Relaxed crystal structures

Ta2V3Mn (P63/mmc), relaxed in r2SCAN:
{"group": "P6_3/mmc", "cell": {"a": 5.045, "c": 7.863}, "sites": [["Ta", "4f", "1/3", "2/3", 0.0594], ["Mn", "2a", 0, 0, 0], ["V", "6h", 0.8332, 0.6664, 0.25]]}
